Trigonal Bi3AsSe6 from first principles

Bi3AsSe6 was built from Bi3AsTe6 (R3m; itself a constructed crystal) by replacing Te by Se.

How was it computed?
Our DFT code relaxed the cell in r2SCAN+D3(BJ), with our DFT code's soft PAW datasets, plane waves to 500 eV, Gaussian smearing of 0.02 eV. A copy was also relaxed with rVV10 (our DFT code) and the machine-learned potential MACE-MPA-0+D3(BJ).

Computing times, on virtual CPUs of a shared AMD EPYC server
Method | k-points | One run
r2SCAN+D3(BJ) (our DFT code) | 7×7×7 | 3.4 min on 1 CPU
rVV10 (our DFT code) | 7×7×7 | 2.3 min on 1 CPU
r2SCAN+rVV10 (VASP) | 7×7×7 | not given
r2SCAN-L (VASP) | 7×7×7 | not given
HSEsol (our DFT code) | 4×4×4 | 83 s on 4 CPUs
HSE06+D3(BJ) (VASP) | 4×4×4 | not given
G0W0@HSE06 (VASP) | 3×3×3 | not given
evGW0@r2SCAN (VASP) | 3×3×3 | not given
MACE-MPA-0+D3(BJ) | n/a | under 1 s on 1 CPU
One run is the wall time to compute the 10-atom cell from scratch, at fixed geometry with those k-points, plus any analysis of its bands, orbitals and charges, which differs between methods.

Spin-orbit coupling is left out of the properties listed below, though the crystal holds Bi.

What does the calculation predict?
Method | Band gap (eV) | Formation energy (eV/atom) | Volume per atom (Å³) | Bulk modulus (GPa)
r2SCAN+D3(BJ) | 0.37 | −0.326 | 27.37 | n/a
rVV10 | 0.10 | −0.293 | 28.41 | n/a
MACE-MPA-0+D3(BJ) | n/a | −0.355 | 26.71 | 41

In r2SCAN+D3(BJ) the gap is direct. The self-consistent evGW0@r2SCAN in the program VASP gives a band gap of 0.44 eV. The tight-binding model GFN1-xTB disagrees on the volume per atom, giving 24.68 Å³.

What is known of its stability?
At 0 K, r2SCAN+D3(BJ) finds it unstable, with imaginary vibration at the zone centre (down to 29i cm⁻¹).

Where are the atoms?
The crystal is trigonal (R3m). Its primitive cell in POSCAR format:
Bi3AsSe6
1.0
-4.0477 0 0
2.0239 -3.5054 0
2.0239 1.1685 19.2909
As Se Bi
1 6 3
Direct
0.7905 0.3952 0.1857
0.5984 0.7992 0.3976
0.3998 0.6999 0.0997
0.1785 0.5893 0.7678
0.6093 0.3047 0.914
0.3885 0.1942 0.5827
0.1695 0.0848 0.2543
0.9985 0.9993 0.9978
0.7899 0.895 0.6849
0.987 0.4935 0.4805